Relaxed structures: Pm-3m TmTl(100) on R-3m GeSb2Te4(0001)

8 cells of TmTl(100) on 7 of GeSb2Te4(0001), with [001] along [10-10]; the film is strained by +0.5% and −0.5% in the plane and +0.1% along its normal. The learned potential PET-MAD placed the film on the substrate, for up to three pairs of terminations. DFT then relaxed up to 6 Å on each side of the interface, with the rest of the substrate held and the rest of the film rigid, and the same atoms of each slab alone.

The interface (14 Ge, 28 Sb, 56 Te, 32 Tl and 32 Tm atoms), relaxed in r2SCAN+rVV10:
162
Lattice="0 7.3783 0 -14.9094 -3.6891 0 0 0 56" pbc="T T F"
Te -14.908 -1.229 7.615
Te -10.648 -1.229 7.615
Te -6.388 -1.229 7.615
Te -12.777 2.46 7.615
Te -8.518 2.46 7.615
Te -4.258 2.46 7.615
Te -2.128 6.149 7.615
Sb -12.774 -2.457 9.314
Sb -14.904 1.232 9.314
Sb -10.644 1.232 9.314
Sb -6.384 1.232 9.314
Sb -2.124 1.232 9.314
Sb -8.514 4.921 9.314
Sb -4.254 4.921 9.314
Te -12.778 0.002 11.324
Te -8.518 0.002 11.324
Te -4.258 0.002 11.324
Te 0.001 0.002 11.324
Te -10.648 3.692 11.324
Te -6.388 3.692 11.324
Te -2.129 3.692 11.324
Ge -10.65 -1.23 12.981
Ge -6.39 -1.23 12.981
Ge -12.78 2.459 12.981
Ge -8.52 2.459 12.981
Ge -4.26 2.459 12.981
Ge 0 2.459 12.981
Ge -2.13 6.149 12.981
Te -12.78 -2.459 14.67
Te -10.65 1.23 14.67
Te -6.39 1.23 14.67
Te -2.13 1.23 14.67
Te -8.52 4.919 14.67
Te -4.26 4.919 14.67
Te 0 4.919 14.67
Sb -12.78 0 16.678
Sb -8.52 0 16.678
Sb -4.26 0 16.678
Sb 0 0 16.678
Sb -10.65 3.689 16.678
Sb -6.39 3.689 16.678
Sb -2.13 3.689 16.678
Te -10.65 -1.23 18.378
Te -6.39 -1.23 18.378
Te -12.78 2.459 18.378
Te -8.52 2.459 18.378
Te -4.26 2.459 18.378
Te 0 2.459 18.378
Te -2.13 6.149 18.378
Te -12.78 -2.459 21.333
Te -10.65 1.23 21.333
Te -6.39 1.23 21.333
Te -2.13 1.23 21.333
Te -8.52 4.919 21.333
Te -4.26 4.919 21.333
Te 0 4.919 21.333
Sb -12.78 0 23.033
Sb -8.52 0 23.033
Sb -4.26 0 23.033
Sb 0 0 23.033
Sb -10.65 3.689 23.033
Sb -6.39 3.689 23.033
Sb -2.13 3.689 23.033
Te -10.65 -1.23 25.042
Te -6.39 -1.23 25.042
Te -12.78 2.459 25.042
Te -8.52 2.459 25.042
Te -4.26 2.459 25.042
Te 0 2.459 25.042
Te -2.13 6.149 25.042
Ge -12.78 -2.459 26.731
Ge -10.65 1.23 26.731
Ge -6.39 1.23 26.731
Ge -2.13 1.23 26.731
Ge -8.52 4.919 26.731
Ge -4.26 4.919 26.731
Ge 0 4.919 26.731
Te -8.445 0.107 28.269
Te -12.703 0.019 28.425
Te -4.234 -0.001 28.431
Te -14.905 3.63 28.442
Te -10.609 3.714 28.437
Te -6.445 3.72 28.424
Te -2.11 3.666 28.38
Sb -6.997 -1.422 30.143
Sb -13.655 1.994 30.435
Sb -4.338 3.075 30.542
Sb -3.158 5.761 30.55
Sb -14.805 -0.686 30.556
Sb -9.695 -2.011 30.89
Sb -9.442 2.563 30.874
Te -6.529 2.839 32.635
Te -2.134 2.846 32.601
Te -12.741 -0.877 32.709
Te -4.195 -0.876 33.427
Te -0.261 6.483 33.446
Te -8.243 -0.911 33.588
Te -11.193 2.754 33.632
Tm -13.338 -2.728 34.938
Tm -2.237 0.945 34.902
Tm -6.072 0.983 34.92
Tm -6.079 4.665 34.932
Tm -2.246 4.691 34.94
Tm -13.343 0.932 34.963
Tm -9.708 0.931 35.426
Tm -9.717 4.627 35.391
Tl -4.112 2.804 36.68
Tl -0.418 2.789 36.702
Tl -11.676 -0.905 36.941
Tl -7.732 2.804 36.917
Tl -4.14 -0.857 37.004
Tl -0.416 6.507 37.074
Tl -7.743 -0.869 37.206
Tl -11.693 2.809 37.181
Tm -13.52 0.889 38.841
Tm -2.282 1.048 38.797
Tm -5.91 4.575 38.846
Tm -2.281 4.577 38.786
Tm -13.518 -2.658 38.863
Tm -9.731 0.977 38.929
Tm -5.914 1.041 38.871
Tm -9.717 4.646 38.914
Tl -11.583 -0.878 40.794
Tl -7.855 -0.878 40.794
Tl -4.128 -0.878 40.794
Tl -11.583 2.811 40.794
Tl -7.855 2.811 40.794
Tl -4.128 2.811 40.794
Tl -0.401 2.811 40.794
Tl -0.401 6.5 40.794
Tm -13.446 -2.723 42.649
Tm -13.446 0.966 42.649
Tm -9.719 0.966 42.649
Tm -5.992 0.966 42.649
Tm -2.264 0.966 42.649
Tm -9.719 4.655 42.649
Tm -5.992 4.655 42.649
Tm -2.264 4.655 42.649
Tl -11.576 -0.874 44.609
Tl -7.849 -0.874 44.609
Tl -4.121 -0.874 44.609
Tl -11.576 2.815 44.609
Tl -7.849 2.815 44.609
Tl -4.121 2.815 44.609
Tl -0.394 2.815 44.609
Tl -0.394 6.504 44.609
Tm -13.445 -2.723 46.477
Tm -13.445 0.966 46.477
Tm -9.718 0.966 46.477
Tm -5.991 0.966 46.477
Tm -2.263 0.966 46.477
Tm -9.718 4.655 46.477
Tm -5.991 4.655 46.477
Tm -2.263 4.655 46.477
Tl -11.582 -0.882 48.236
Tl -7.854 -0.882 48.236
Tl -4.127 -0.882 48.236
Tl -11.582 2.807 48.236
Tl -7.854 2.807 48.236
Tl -4.127 2.807 48.236
Tl -0.399 2.807 48.236
Tl -0.399 6.496 48.236

The strained slab of Pm-3m TmTl(100) alone (32 Tl and 32 Tm atoms), relaxed in r2SCAN+rVV10:
64
Lattice="0 7.3783 0 -14.9094 -3.6891 0 0 0 26.88" pbc="T T F"
Tm -13.443 -2.745 7.07
Tm -13.441 0.943 7.07
Tm -9.713 0.944 7.071
Tm -5.987 0.945 7.069
Tm -2.258 0.943 7.07
Tm -9.714 4.635 7.07
Tm -5.987 4.635 7.067
Tm -2.257 4.632 7.069
Tl -11.577 -0.9 8.789
Tl -7.849 -0.9 8.789
Tl -4.122 -0.9 8.787
Tl -11.577 2.79 8.788
Tl -7.849 2.791 8.788
Tl -4.123 2.79 8.786
Tl -0.396 2.789 8.791
Tl -0.395 6.478 8.79
Tm -13.441 -2.746 10.728
Tm -13.44 0.944 10.728
Tm -9.714 0.945 10.727
Tm -5.987 0.944 10.727
Tm -2.26 0.945 10.727
Tm -9.713 4.634 10.728
Tm -5.985 4.633 10.727
Tm -2.259 4.634 10.728
Tl -11.576 -0.9 12.611
Tl -7.849 -0.9 12.611
Tl -4.122 -0.9 12.611
Tl -11.576 2.789 12.611
Tl -7.849 2.789 12.611
Tl -4.122 2.789 12.611
Tl -0.394 2.789 12.611
Tl -0.394 6.478 12.611
Tm -13.44 -2.744 14.466
Tm -13.44 0.945 14.466
Tm -9.713 0.945 14.466
Tm -5.986 0.945 14.466
Tm -2.258 0.945 14.466
Tm -9.713 4.634 14.466
Tm -5.986 4.634 14.466
Tm -2.258 4.634 14.466
Tl -11.57 -0.895 16.426
Tl -7.842 -0.895 16.426
Tl -4.115 -0.895 16.426
Tl -11.57 2.794 16.426
Tl -7.842 2.794 16.426
Tl -4.115 2.794 16.426
Tl -0.388 2.794 16.426
Tl -0.388 6.483 16.426
Tm -13.439 -2.744 18.294
Tm -13.439 0.945 18.294
Tm -9.712 0.945 18.294
Tm -5.985 0.945 18.294
Tm -2.257 0.945 18.294
Tm -9.712 4.634 18.294
Tm -5.985 4.634 18.294
Tm -2.257 4.634 18.294
Tl -11.575 -0.903 20.052
Tl -7.848 -0.903 20.052
Tl -4.121 -0.903 20.052
Tl -11.575 2.786 20.052
Tl -7.848 2.786 20.052
Tl -4.121 2.786 20.052
Tl -0.393 2.786 20.052
Tl -0.393 6.475 20.052
